Relaxed point defects in MgZnSeS (P3m1)

Each is one defect in a periodic cell, named by the atoms that it adds and removes. Nearby atoms may have rearranged, and its site needn't be the most stable one. Unless it was free, the lattice is the bulk crystal's, which may come from another functional.

As in place of one Se atom (AsMg12S12Se11Zn12, charge +2, atomic moments summing to 0.5 μB), relaxed in r2SCAN:
48
Lattice="8.0324 0 -6.5272 -4.0162 6.9562 -6.5272 4.0162 6.9562 6.5272" pbc="T T T"
Mg 4.027 6.947 -13.03
Se 5.987 3.579 -9.191
Se -0.024 6.974 -9.141
Se 5.882 9.623 -8.98
As 4.724 7.473 -8.88
Mg 5.953 3.532 -6.631
Mg 1.996 3.474 -6.48
Mg 0.047 6.94 -6.549
Mg 5.988 10.336 -6.421
Mg 4.042 7.073 -6.299
S 7.971 2.349 -5.892
S 4.023 2.318 -5.807
S -1.981 5.811 -5.84
S 2.056 5.799 -5.809
S 6.044 5.806 -5.77
S -0.013 9.247 -5.782
S 8.032 9.237 -5.768
S 6.02 12.71 -5.835
S 3.945 9.371 -5.615
Zn 7.763 2.635 -3.689
Zn -1.859 5.875 -3.553
Zn 5.557 12.486 -3.63
Zn 4.001 2.317 -3.502
Zn 2.137 5.707 -3.485
Zn 6.014 5.843 -3.457
Zn 0.139 9.087 -3.493
Zn 8.029 9.314 -3.455
Zn 3.944 9.303 -3.3
Se 2.039 3.442 -2.596
Se 5.928 3.535 -2.557
Se 0.192 6.837 -2.599
Se 4.036 6.969 -2.586
Se 7.999 6.99 -2.574
Se 6.029 10.439 -2.553
Se 1.91 10.472 -2.553
Mg 2.023 3.458 -0.015
Mg 5.987 3.502 0.047
Mg 0.019 6.932 -0.025
Mg 4.02 6.968 -0.007
Mg 8.013 6.963 0.007
Mg 1.992 10.426 0.031
S 2.023 5.772 0.774
S 6.011 5.815 0.758
S 3.999 9.274 0.768
Zn 2.008 6.349 2.948
Zn 5.975 5.8 3.07
Zn 4.005 9.351 3.096
Se 4.032 7.012 3.966

As in place of one Se atom (AsMg24S24Se23Zn24, charge -1), relaxed in r2SCAN:
96
Lattice="0 0 13.0543 12.0486 6.9562 0 0 13.9125 0" pbc="T T T"
Mg 4.016 13.912 -0.001
Mg -0.001 0 0.071
S 2.009 5.806 0.743
S 6.014 5.795 0.743
S 10.014 5.783 0.729
S 4.023 9.269 0.746
S 12.046 9.305 0.727
S 2.032 12.737 0.728
S 6.031 12.75 0.746
S 10.04 12.763 0.747
S 8.023 16.226 0.747
S 4.018 2.321 0.755
S -0.001 9.275 0.753
S 8.03 9.275 0.754
Zn 3.999 2.311 3.11
Zn 2.01 5.797 3.093
Zn 6.029 5.802 3.092
Zn 10.142 5.856 3.105
Zn 12.046 9.163 3.105
Zn 0.001 9.304 3.108
Zn 4.018 9.278 3.098
Zn 8.056 9.266 3.109
Zn 1.909 12.812 3.106
Zn 6.024 12.756 3.098
Zn 10.045 12.756 3.099
Zn 8.033 16.236 3.098
Se 2.002 3.496 3.913
Se 6.019 3.48 3.922
Se 8.025 6.945 3.914
Se 0.004 6.966 3.921
Se 4.02 6.957 3.923
Se 2.029 10.433 3.914
Se 6.033 10.433 3.922
Se 10.049 10.456 3.916
Se 4.03 13.902 3.915
Se 8.034 13.917 3.927
Se 10.025 17.39 3.916
As 0.002 0.003 3.968
Mg -0.001 -0.001 6.5
Mg 1.993 3.465 6.492
Mg 6.021 3.477 6.509
Mg 8.049 6.949 6.493
Mg -0.001 6.958 6.507
Mg 4.015 6.956 6.507
Mg 6.025 10.433 6.508
Mg 10.052 10.423 6.497
Mg 2.004 10.452 6.494
Mg 3.998 13.906 6.495
Mg 8.031 13.912 6.512
Mg 10.042 17.407 6.496
S 4.012 2.318 7.263
S 2.007 5.792 7.261
S 6.026 5.799 7.261
S 10.031 5.792 7.31
S -0.001 9.277 7.262
S 4.012 9.277 7.262
S 8.033 9.272 7.262
S 12.047 9.284 7.309
S 2.014 12.748 7.309
S 6.019 12.754 7.266
S 10.041 12.75 7.268
S 8.033 16.233 7.267
Zn 0 2.308 9.633
Zn 4.015 2.319 9.602
Zn 2.007 5.791 9.599
Zn 6.029 5.8 9.598
Zn 10.051 5.803 9.634
Zn 0 9.278 9.6
Zn 4.012 9.28 9.6
Zn 8.033 9.275 9.6
Zn 1.998 12.76 9.634
Zn 6.019 12.754 9.606
Zn 10.044 12.75 9.608
Zn 8.034 16.236 9.607
Se 6.025 3.482 10.445
Se 0.003 6.956 10.445
Se 4.017 6.957 10.437
Se 6.023 10.435 10.445
Se 8.033 13.913 10.444
Se 0.001 0.001 10.497
Se 2.016 3.481 10.455
Se 8.026 6.963 10.452
Se 2.007 10.427 10.453
Se 10.033 10.438 10.456
Se 4.023 13.919 10.457
Se 10.042 17.382 10.455
Mg 6.02 3.477 13.044
Mg 0 6.961 13.045
Mg 4.015 6.957 13.035
Mg 8.031 6.955 13.05
Mg 6.027 10.433 13.045
Mg 8.032 13.912 13.042
Mg 2.006 3.479 13.052
Mg 2.01 10.434 13.051
Mg 10.039 10.438 13.052
Mg 10.036 17.39 13.052

As in place of one Se atom (AsMg24S24Se23Zn24, atomic moments summing to 0.6 μB), relaxed in r2SCAN:
96
Lattice="0 0 13.0543 12.0486 6.9562 0 0 13.9125 0" pbc="T T T"
Mg 8.017 6.954 0.001
Mg 12.045 13.911 -0.001
S 0.014 2.327 0.718
S 2.014 12.765 0.707
S 10.017 19.691 0.726
S 4.023 2.324 0.755
S 2.006 5.803 0.754
S 6.008 5.797 0.76
S 4.007 9.284 0.759
S 8.026 9.274 0.759
S 10.042 12.745 0.761
S 6.021 12.751 0.755
S 8.025 16.214 0.756
S 12.044 16.227 0.759
Zn 0.119 2.259 3.047
Zn 2.014 12.843 3.025
Zn 4.042 2.334 3.097
Zn 2.022 5.817 3.093
Zn 6.035 5.802 3.101
Zn 4.013 9.303 3.098
Zn 8.056 9.252 3.101
Zn 6.03 12.739 3.094
Zn 10.064 12.711 3.099
Zn 8.047 16.205 3.098
Zn 12.041 16.232 3.102
Zn 10.12 19.709 3.074
Se 2.044 3.503 3.931
Se 8.05 6.938 3.927
Se 0.006 6.951 3.935
Se 4.019 6.985 3.935
Se 6.038 10.428 3.934
Se 10.102 10.365 3.921
Se 1.98 10.505 3.916
Se 4.025 13.924 3.931
Se 8.044 13.877 3.934
Se 6.046 17.39 3.934
Se 10.031 17.374 3.927
As 12.014 6.949 3.999
Mg 2.001 3.482 6.528
Mg 6.022 3.487 6.528
Mg 4.007 6.968 6.532
Mg 8.029 6.957 6.522
Mg 6.017 10.437 6.53
Mg 10.044 10.428 6.526
Mg 1.992 10.457 6.522
Mg 3.999 13.922 6.53
Mg 8.031 13.915 6.53
Mg 12.043 13.917 6.531
Mg 10.033 17.399 6.519
Mg 12.028 6.965 6.584
S -0.001 2.341 7.311
S 4.014 2.329 7.28
S 2.002 5.803 7.283
S 6.013 5.806 7.28
S 10.013 5.788 7.309
S 4 9.289 7.277
S 8.027 9.28 7.278
S 2.008 12.759 7.303
S 6.016 12.761 7.267
S 10.037 12.751 7.28
S 8.026 16.233 7.28
S 12.042 16.236 7.278
Zn 4.023 2.329 9.622
Zn 2 5.804 9.625
Zn 6.018 5.811 9.623
Zn 10.02 5.791 9.638
Zn 4.01 9.287 9.621
Zn 8.021 9.282 9.622
Zn 12.046 9.29 9.64
Zn 1.998 12.761 9.634
Zn 6.022 12.761 9.603
Zn 10.041 12.757 9.624
Zn 8.024 16.237 9.623
Zn 12.043 16.234 9.621
Se 4.019 13.922 10.45
Se 2.016 3.488 10.459
Se 6.025 3.491 10.462
Se 4.008 6.968 10.459
Se 8.018 6.968 10.467
Se 12.035 6.962 10.461
Se 2 10.439 10.461
Se 6.016 10.447 10.457
Se 10.029 10.441 10.466
Se 8.029 13.915 10.455
Se 12.044 13.918 10.463
Se 10.035 17.383 10.464
Mg 2.023 3.488 13.041
Mg 1.997 10.432 13.046
Mg 6.02 10.435 13.049
Mg 4.029 13.927 13.03
Mg 8.032 13.9 13.048
Mg 6.029 3.481 13.053
Mg 4.01 6.965 13.05
Mg 12.024 6.952 13.051
Mg 10.035 10.429 13.052
Mg 10.03 17.375 13.05

Si in place of one Se atom (Mg12S12Se11SiZn12), relaxed in r2SCAN:
48
Lattice="8.0324 0 -6.5272 -4.0162 6.9562 -6.5272 4.0162 6.9562 6.5272" pbc="T T T"
Zn 4.043 9.259 -9.825
Si 4.02 6.964 -9.469
Se -0.062 6.933 -9.158
Se 6.071 3.451 -9.138
Se 6.05 10.511 -9.144
Mg 6.044 3.421 -6.551
Mg -0.037 6.954 -6.578
Mg 6.053 10.459 -6.563
S 4.016 2.305 -5.796
S -2.011 5.784 -5.792
S 1.967 5.762 -5.816
S 6.065 5.766 -5.816
S -0.012 9.262 -5.802
S 4.012 9.325 -5.818
S 8.036 9.274 -5.799
S 6.021 12.755 -5.786
S 8.034 2.277 -5.74
Mg 4.014 6.956 -5.527
Zn 4.039 2.285 -3.457
Zn 1.927 5.71 -3.452
Zn 6.144 5.783 -3.452
Zn -0.039 9.266 -3.464
Zn 8.06 9.323 -3.461
Zn 3.997 9.412 -3.456
Zn -2.039 5.806 -3.382
Zn 6.052 12.794 -3.372
Se 4.015 6.97 -2.773
Se 2.015 3.434 -2.614
Se 6.004 3.516 -2.616
Se 0.032 6.956 -2.62
Se 8.071 6.997 -2.62
Se 1.964 10.449 -2.628
Se 6.022 10.422 -2.621
Mg 4.005 6.945 -0.105
Mg 6.033 10.398 -0.052
Mg 1.978 3.447 -0.008
Mg 5.986 3.481 -0.045
Mg 8.041 6.941 -0.02
Mg 0.016 6.972 -0.049
Mg 2.006 10.443 -0.032
S 2.015 5.791 0.69
S 5.999 5.803 0.688
S 4.011 9.249 0.679
Zn 2.033 5.837 3.035
Zn 5.986 5.803 3.036
Zn 4.023 9.27 3.024
Se 4.016 6.977 3.886
Mg 4.016 6.937 6.467

Si in place of one Se atom (Mg12S12Se11SiZn12, charge +2), relaxed in r2SCAN:
48
Lattice="8.0324 0 -6.5272 -4.0162 6.9562 -6.5272 4.0162 6.9562 6.5272" pbc="T T T"
Si 4.735 8.324 -10.035
Se 6.075 10.24 -9.235
Se 5.992 3.748 -9.13
Se 0.084 7.012 -9.136
Zn 3.244 9.109 -8.482
Mg 0.059 6.865 -6.553
Mg 6.068 10.326 -6.617
Mg 6.08 3.433 -6.518
S 3.922 9.259 -6.022
S -1.953 5.712 -5.892
S 6.042 12.658 -5.868
S 4.068 2.306 -5.795
S 2.016 5.672 -5.789
S 8.066 9.231 -5.818
S 6.134 5.725 -5.723
S -0.021 9.135 -5.725
S 8.097 2.118 -5.551
Mg 4.05 6.874 -5.548
Zn 5.606 12.479 -3.663
Zn -1.969 6.216 -3.615
Zn 3.929 2.356 -3.494
Zn 8.183 9.358 -3.495
Zn 1.944 5.631 -3.441
Zn 6.192 5.825 -3.395
Zn 0.166 9.188 -3.414
Zn 3.995 9.354 -3.421
Se 4.009 6.995 -2.795
Se 6.066 10.384 -2.654
Se 2.045 10.566 -2.7
Se 1.89 3.36 -2.579
Se 8.147 7.007 -2.636
Se 0.127 6.933 -2.547
Se 5.561 3.752 -2.286
Mg 4.013 6.928 -0.108
Mg 8.091 6.966 -0.064
Mg 2.029 10.372 -0.092
Mg 0.061 13.801 -0.078
Mg 2.022 3.335 0.009
Mg 0.074 6.904 0.019
Mg 6.033 10.335 -0.03
Mg 5.83 3.621 0.299
S 2.072 5.675 0.676
S 3.995 9.215 0.692
S 6.056 5.949 0.78
Zn 2.018 5.735 2.985
Zn 3.85 9.352 3.028
Zn 6.002 5.999 3.1
Se 3.93 6.988 3.897

Si in place of one Se atom (Mg12S12Se11SiZn12, charge +4), relaxed in r2SCAN:
48
Lattice="8.0324 0 -6.5272 -4.0162 6.9562 -6.5272 4.0162 6.9562 6.5272" pbc="T T T"
Se -0.076 7.022 -9.236
Se 5.972 3.613 -9.095
Se 6.022 10.49 -9.118
Si 5.46 6.081 -8.258
Mg 0.05 7.005 -6.702
Mg 6 10.45 -6.559
Mg 6.03 3.309 -6.464
Mg 1.967 10.423 -6.491
Mg 8.023 13.894 -6.51
Mg 8.105 7.012 -6.31
S 5.963 5.77 -6.098
S -1.949 5.767 -6.031
S 3.946 2.35 -5.844
S -0.026 9.234 -5.819
S 4.011 9.305 -5.81
S 8.006 9.34 -5.796
S 5.993 12.774 -5.844
S 8.051 2.276 -5.722
S 1.872 5.782 -5.669
Mg 3.911 6.974 -5.392
Zn -1.289 5.424 -3.989
Zn 5.557 12.564 -3.661
Zn 8 2.895 -3.554
Zn 3.927 2.361 -3.546
Zn -0.09 9.34 -3.545
Zn 7.921 9.401 -3.503
Zn 3.961 9.488 -3.486
Zn 1.887 5.699 -3.336
Zn 5.991 5.872 -2.795
Se 3.89 7.065 -2.681
Se 8.038 7.068 -2.675
Se 1.902 10.464 -2.704
Se 1.958 3.446 -2.563
Se 5.92 3.497 -2.598
Se 5.983 10.513 -2.562
Se -0.189 6.985 -2.492
Mg 1.972 10.38 -0.164
Mg 8.001 6.994 -0.055
Mg 2.008 3.45 0.004
Mg 3.97 6.986 0.029
Mg 5.943 10.46 0.027
S 2.013 5.76 0.748
S 5.991 5.82 0.652
S 3.938 9.297 0.753
Zn 5.929 5.842 3
Zn 2.031 5.839 3.071
Zn 4.075 9.205 3.05
Se 3.977 6.985 3.957

Si in place of one Se atom (Mg12S12Se11SiZn12, charge +1, atomic moments summing to 0.5 μB), relaxed in r2SCAN:
48
Lattice="8.0324 0 -6.5272 -4.0162 6.9562 -6.5272 4.0162 6.9562 6.5272" pbc="T T T"
Si 4.062 7.537 -10.041
Se 0.088 6.977 -9.17
Se 6.048 3.591 -9.075
Se 6.119 10.578 -9.065
Zn 3.947 9.456 -8.77
Mg 0.038 6.91 -6.592
Mg 6.144 10.401 -6.504
Mg 6.075 3.323 -6.412
S -1.939 5.667 -5.956
S 4.02 9.276 -5.958
S 5.989 12.717 -5.92
S 8.112 9.213 -5.786
S 3.996 2.314 -5.732
S 1.971 5.716 -5.734
S 6.088 5.68 -5.721
S -0.039 9.182 -5.739
S 8.023 1.901 -5.478
Mg 4.029 6.892 -5.541
Zn -2.148 5.865 -3.63
Zn 6.113 12.875 -3.619
Zn 8.128 9.36 -3.452
Zn 4.054 9.457 -3.499
Zn 3.957 2.351 -3.388
Zn 1.855 5.733 -3.377
Zn 6.125 5.852 -3.377
Zn -0.026 9.243 -3.415
Se 3.978 7.06 -2.769
Se 2.004 10.491 -2.721
Se 6.093 10.567 -2.696
Se -0.114 6.955 -2.597
Se 8.075 7.055 -2.603
Se 1.944 3.459 -2.478
Se 5.841 3.651 -2.429
Mg 0.037 13.703 -0.187
Mg 3.978 6.912 -0.077
Mg 2.06 10.33 -0.14
Mg 6.047 10.404 -0.087
Mg -0.011 6.902 -0.017
Mg 8.013 6.977 -0.027
Mg 5.902 3.52 0.135
Mg 1.919 3.312 0.166
S 1.989 5.705 0.701
S 6.008 5.849 0.724
S 4.05 9.228 0.676
Zn 2.014 5.881 3.031
Zn 6.052 5.896 3.049
Zn 3.988 9.366 3.019
Se 4.028 7.035 3.82

Si in place of one Se atom (Mg12S12Se11SiZn12, charge +3, atomic moments summing to 0.5 μB), relaxed in r2SCAN:
48
Lattice="8.0324 0 -6.5272 -4.0162 6.9562 -6.5272 4.0162 6.9562 6.5272" pbc="T T T"
Se 6.032 3.304 -9.196
Se -0.05 6.977 -9.145
Se 6.035 10.47 -9.141
Si 5.637 6.953 -8.295
Mg 5.977 3.437 -6.656
Mg -0.027 6.967 -6.557
Mg 5.984 10.421 -6.574
Mg 1.968 10.419 -6.488
S 5.944 5.912 -6.303
S 3.998 2.347 -5.82
S 7.97 2.331 -5.794
S -2.039 5.805 -5.821
S -0.032 9.257 -5.798
S 8.001 9.342 -5.808
S 5.983 12.754 -5.831
S 1.901 5.766 -5.721
S 3.993 9.33 -5.74
Mg 3.93 6.975 -5.412
Zn 8.024 2.837 -3.605
Zn -2.012 5.473 -3.615
Zn 5.552 12.521 -3.64
Zn 3.941 2.297 -3.524
Zn 7.972 9.307 -3.515
Zn 0.005 9.362 -3.508
Zn 1.841 5.607 -3.414
Zn 3.998 9.44 -3.409
Zn 5.989 5.79 -2.811
Se 3.893 6.976 -2.713
Se 8.027 6.978 -2.684
Se 1.955 3.382 -2.592
Se 5.953 3.418 -2.589
Se 1.973 10.493 -2.63
Se 6.045 10.465 -2.568
Se -0.031 7.072 -2.495
Mg 8.021 7.003 -0.068
Mg 1.989 10.444 -0.056
Mg 1.983 3.433 -0.023
Mg 3.982 6.953 -0.01
Mg 12.015 6.958 -0.009
Mg 5.988 10.428 0.018
Mg 0.128 7.034 0.147
S 2.031 5.738 0.742
S 6.015 5.818 0.659
S 3.978 9.258 0.678
Zn 5.972 5.829 3.012
Zn 4.027 9.175 2.986
Zn 2.058 5.813 3.066
Se 4.014 6.941 3.935

Si in place of one Se atom (Mg24S24Se23SiZn24, charge -2), relaxed in r2SCAN:
96
Lattice="0 0 13.0543 12.0486 6.9562 0 0 13.9125 0" pbc="T T T"
Mg 12.046 6.958 0.473
S 4.018 2.324 0.742
S 9.944 5.744 0.676
S 2.012 5.819 0.714
S 5.999 5.796 0.714
S 4.027 9.259 0.715
S 8.024 9.278 0.742
S 12.043 9.384 0.68
S 2.098 12.701 0.687
S 6.043 12.749 0.725
S 10.033 12.777 0.727
S 8.013 16.218 0.728
S 12.046 16.229 0.742
Zn 3.983 2.3 3.105
Zn 2.015 5.799 3.067
Zn 6.024 5.807 3.065
Zn 10.179 5.878 3.079
Zn 12.043 9.122 3.085
Zn 4.011 9.27 3.067
Zn 8.066 9.264 3.106
Zn 1.872 12.838 3.097
Zn 6.028 12.762 3.082
Zn 10.034 12.758 3.085
Zn 8.035 16.236 3.086
Zn 12.045 16.268 3.106
Si -0.001 0.006 3.875
Se 2.005 3.517 3.894
Se 6.015 3.481 3.897
Se 8.006 6.942 3.893
Se 0.002 6.961 3.897
Se 4.02 6.956 3.9
Se 2.04 10.417 3.896
Se 6.025 10.432 3.895
Se 10.04 10.477 3.907
Se 4.049 13.897 3.906
Se 8.032 13.922 3.912
Se 10.013 17.38 3.905
Mg 12.045 6.958 6.403
Mg 1.971 3.451 6.467
Mg 6.016 3.48 6.479
Mg 8.069 6.943 6.467
Mg 0 6.961 6.478
Mg 4.014 6.958 6.482
Mg 6.023 10.43 6.477
Mg 10.066 10.409 6.478
Mg 1.997 10.477 6.469
Mg 3.975 13.902 6.478
Mg 8.029 13.914 6.489
Mg 10.046 17.431 6.478
S 4.01 2.321 7.243
S 2.005 5.79 7.243
S 6.028 5.801 7.245
S -0.001 9.278 7.245
S 4.006 9.28 7.246
S 8.029 9.273 7.243
S 6.016 12.753 7.242
S 10.04 12.751 7.243
S 8.031 16.237 7.243
S 10.039 5.8 7.332
S 12.045 9.274 7.331
S 2.002 12.755 7.331
Zn 4.013 2.321 9.578
Zn 2.001 5.784 9.578
Zn 6.037 5.806 9.58
Zn 4.002 9.29 9.58
Zn 8.029 9.278 9.578
Zn 10.042 12.744 9.578
Zn 6.01 12.761 9.578
Zn 8.039 16.242 9.578
Zn 12.046 16.236 9.579
Zn 10.102 5.834 9.655
Zn 12.046 9.208 9.654
Zn 1.945 12.793 9.655
Se 2.02 3.48 10.432
Se 6.028 3.484 10.423
Se 4.013 6.96 10.403
Se 8.026 6.97 10.428
Se 2 10.427 10.43
Se 6.017 10.443 10.424
Se 10.024 10.44 10.432
Se 4.023 13.926 10.434
Se 8.031 13.915 10.414
Se 12.047 13.909 10.424
Se 10.042 17.379 10.432
Se -0.001 0.004 10.638
Mg 2.017 3.491 13.024
Mg 6.018 3.478 13.027
Mg 4.012 6.958 13
Mg 8.012 6.963 13.021
Mg 2.009 10.421 13.023
Mg 6.025 10.434 13.028
Mg 10.022 10.452 13.024
Mg 4.031 13.918 13.026
Mg 8.03 13.914 13.017
Mg 12.046 13.92 13.028
Mg 10.031 17.371 13.023

Si in place of one Se atom (Mg24S24Se23SiZn24, charge -1, atomic moments summing to 0.4 μB), relaxed in r2SCAN:
96
Lattice="0 0 13.0543 12.0486 6.9562 0 0 13.9125 0" pbc="T T T"
Mg 1.996 3.471 0.011
Mg 8.047 6.947 0.012
Mg 0.002 6.966 0
Mg 10.055 10.428 0.011
Mg 10.04 17.406 0.01
Mg 0.005 13.91 0.078
S 2.011 5.805 0.741
S 6.019 5.794 0.741
S 4.026 9.267 0.742
S 2.042 12.733 0.727
S 6.036 12.749 0.736
S 10.042 12.762 0.74
S 8.027 16.226 0.738
S 0.001 2.339 0.765
S 4.015 2.317 0.753
S 0.001 9.28 0.753
S 8.038 9.271 0.756
S 10.025 19.699 0.768
Zn 2.014 5.818 3.09
Zn 6.012 5.794 3.088
Zn 0.006 9.308 3.107
Zn 4.03 9.269 3.092
Zn 8.061 9.263 3.109
Zn 1.939 12.795 3.135
Zn 6.041 12.752 3.083
Zn 10.038 12.774 3.087
Zn 3.996 16.218 3.108
Zn 8.021 16.225 3.085
Zn 0.007 2.247 3.197
Zn 10.108 19.744 3.202
Si 0.014 13.912 3.793
Se 2.027 3.531 3.928
Se 6.017 3.475 3.92
Se 7.987 6.947 3.928
Se 0.001 6.97 3.919
Se 4.021 6.959 3.929
Se 2.046 10.408 3.918
Se 6.037 10.433 3.917
Se 10.03 10.487 3.927
Se 4.062 13.899 3.914
Se 8.033 13.919 3.926
Se 10.01 17.354 3.928
Mg 2.006 3.481 6.499
Mg 6.018 3.477 6.507
Mg 4.013 6.958 6.513
Mg 8.027 6.956 6.499
Mg 12.028 6.965 6.504
Mg 2.007 10.443 6.49
Mg 6.027 10.432 6.503
Mg 10.038 10.44 6.498
Mg 4.008 13.91 6.487
Mg 8.03 13.913 6.511
Mg 12.047 13.918 6.505
Mg 10.036 17.389 6.5
S 4.013 2.316 7.273
S 2.003 5.801 7.281
S 6.019 5.794 7.281
S 10.028 5.793 7.287
S -0.001 9.279 7.274
S 4.016 9.28 7.274
S 8.033 9.275 7.279
S 12.044 9.284 7.285
S 1.997 12.759 7.278
S 6.019 12.751 7.272
S 10.041 12.759 7.282
S 8.025 16.232 7.282
Zn -0.001 2.305 9.625
Zn 4.014 2.32 9.614
Zn 2.002 5.795 9.622
Zn 6.029 5.798 9.621
Zn 10.052 5.805 9.628
Zn 0 9.281 9.613
Zn 4.018 9.282 9.615
Zn 8.037 9.275 9.62
Zn 1.989 12.765 9.622
Zn 6.019 12.752 9.611
Zn 10.048 12.753 9.623
Zn 8.031 16.238 9.622
Se 4.016 6.959 10.446
Se 2.009 10.436 10.45
Se 4.017 13.915 10.449
Se 8.032 13.913 10.445
Se 2.009 3.478 10.461
Se 6.021 3.479 10.457
Se 0.002 6.963 10.458
Se 8.033 6.958 10.461
Se 12.045 6.96 10.495
Se 6.027 10.435 10.455
Se 10.043 10.436 10.461
Se 10.042 17.391 10.46
Mg 4.018 6.955 13.041
Mg 8.036 13.912 13.039
Mg 6.017 3.474 13.053
Mg 2.014 10.436 13.051
Mg 6.034 10.428 13.052
Mg 4.017 13.908 13.051

Sn in place of one Se atom (Mg12S12Se11SnZn12, charge -2), loosely relaxed in r2SCAN:
48
Lattice="8.0324 0 -6.5272 -4.0162 6.9562 -6.5272 4.0162 6.9562 6.5272" pbc="T T T"
Mg 4.003 6.95 -12.069
Se 6.07 3.439 -9.222
Se -0.073 6.953 -9.221
Se 6.056 10.507 -9.222
Sn 4.022 6.96 -9.142
Mg 5.999 3.513 -6.654
Mg 0.037 6.946 -6.653
Mg 5.985 10.385 -6.653
Mg 8.01 6.941 -6.558
Mg 4.007 6.945 -6.466
S 8.009 2.427 -5.899
S -1.913 5.752 -5.905
S 5.922 12.668 -5.895
S 4.02 2.33 -5.819
S 0.003 9.251 -5.818
S 8.004 9.269 -5.821
S 1.981 5.773 -5.744
S 6.038 5.78 -5.743
S 4.002 9.283 -5.739
Zn 4.059 2.328 -3.462
Zn 8.038 2.341 -3.511
Zn -1.971 5.813 -3.517
Zn -0.01 9.248 -3.46
Zn 8.024 9.316 -3.464
Zn 6.012 12.748 -3.506
Zn 2.032 5.789 -3.425
Zn 6.066 5.806 -3.422
Zn 4.003 9.278 -3.417
Se 2.037 3.469 -2.632
Se 6.012 3.535 -2.6
Se 0.075 6.949 -2.599
Se 4.036 6.949 -2.614
Se 8.054 6.993 -2.63
Se 1.987 10.437 -2.634
Se 5.988 10.389 -2.604
Mg 2.02 3.483 -0.046
Mg 6.032 3.461 -0.03
Mg 4.008 6.953 -0.039
Mg 8.006 6.958 -0.043
Mg 2.001 10.41 -0.047
Mg 6.015 10.44 -0.034
S 2.011 5.811 0.718
S 5.992 5.788 0.72
S 4.019 9.252 0.73
Zn 5.916 5.844 3.087
Zn 2.098 5.879 3.081
Zn 4.044 9.178 3.1
Se 4.012 6.964 4.044

Sn in place of one Se atom (Mg12S12Se11SnZn12, charge +2, atomic moments summing to 1.2 μB), relaxed in r2SCAN:
48
Lattice="8.0324 0 -6.5272 -4.0162 6.9562 -6.5272 4.0162 6.9562 6.5272" pbc="T T T"
Sn 3.997 6.991 -9.516
Se 6.048 3.416 -9.109
Se -0.084 6.977 -9.125
Se 6.096 10.508 -9.114
Mg 6.025 3.441 -6.518
Mg -0.007 6.965 -6.542
Mg 6.058 10.439 -6.523
S 4.019 2.306 -5.798
S -2.018 5.786 -5.789
S 1.975 5.767 -5.807
S 6.061 5.767 -5.805
S -0.008 9.266 -5.805
S 4.022 9.316 -5.81
S 8.046 9.277 -5.793
S 6.05 12.775 -5.767
S 8.042 2.25 -5.736
Mg 4.018 6.953 -5.465
Zn 3.994 2.318 -3.49
Zn 8.054 2.739 -3.46
Zn -1.698 5.605 -3.505
Zn 0.002 9.285 -3.498
Zn 8.054 9.265 -3.482
Zn 3.97 9.376 -3.451
Zn 5.688 12.583 -3.477
Zn 1.94 5.713 -3.445
Zn 6.121 5.795 -3.444
Se 4.009 6.966 -2.74
Se 1.995 3.443 -2.609
Se 5.966 3.51 -2.589
Se 0.035 6.993 -2.595
Se 8.071 6.967 -2.613
Se 6.031 10.385 -2.596
Se 1.973 10.463 -2.628
Mg 4.01 6.944 -0.067
Mg 2.007 3.457 -0.023
Mg 6.002 3.486 0.005
Mg 0.016 6.968 -0.001
Mg 8.032 6.958 -0.027
Mg 2.01 10.416 -0.045
Mg 6.025 10.399 -0.003
S 2.013 5.778 0.696
S 6.019 5.808 0.7
S 4.005 9.254 0.697
Zn 2.027 5.844 3.018
Zn 5.976 5.796 3.022
Zn 4.035 9.261 3.019
Se 4.017 6.971 3.867
Mg 4.03 6.93 6.396

Sn in place of one Se atom (Mg12S12Se11SnZn12, charge +4), loosely relaxed in r2SCAN:
48
Lattice="8.0324 0 -6.5272 -4.0162 6.9562 -6.5272 4.0162 6.9562 6.5272" pbc="T T T"
Se -0.072 7.031 -9.22
Se 5.961 3.564 -9.11
Se 6.031 10.475 -9.125
Sn 5.137 6.211 -8.373
Mg 0.041 7.004 -6.685
Mg 6.006 10.457 -6.563
Mg 6.036 3.352 -6.458
Mg -3.994 6.929 -6.499
Mg 8.064 6.979 -6.343
S -1.926 5.742 -5.968
S 3.96 2.345 -5.854
S 5.931 5.781 -5.922
S 6 12.784 -5.859
S -0.014 9.247 -5.831
S 4.016 9.308 -5.805
S 8.003 9.318 -5.83
S 8.054 2.28 -5.737
S 1.886 5.78 -5.677
Mg 3.897 7 -5.281
Zn -1.086 5.284 -3.989
Zn 5.53 12.573 -3.685
Zn 3.946 2.363 -3.556
Zn 7.999 2.92 -3.577
Zn -0.065 9.336 -3.556
Zn 7.928 9.363 -3.544
Zn 3.968 9.503 -3.47
Zn 1.896 5.726 -3.329
Zn 5.985 5.85 -3.009
Se 8.02 7.051 -2.685
Se 1.912 10.474 -2.697
Se 1.971 3.464 -2.57
Se 5.924 3.495 -2.599
Se 3.898 7.075 -2.644
Se 6.013 10.53 -2.575
Se -0.191 7.007 -2.519
Mg 1.975 10.37 -0.159
Mg 7.993 6.992 -0.075
Mg 2.015 3.459 0.004
Mg 5.993 3.486 0.029
Mg 5.954 10.447 0.023
Mg 3.98 6.973 0.052
S 2.003 5.767 0.744
S 6.001 5.823 0.679
S 3.95 9.292 0.763
Zn 5.939 5.845 3.012
Zn 2.012 5.835 3.068
Zn 4.113 9.174 3.06
Se 3.975 6.963 3.967
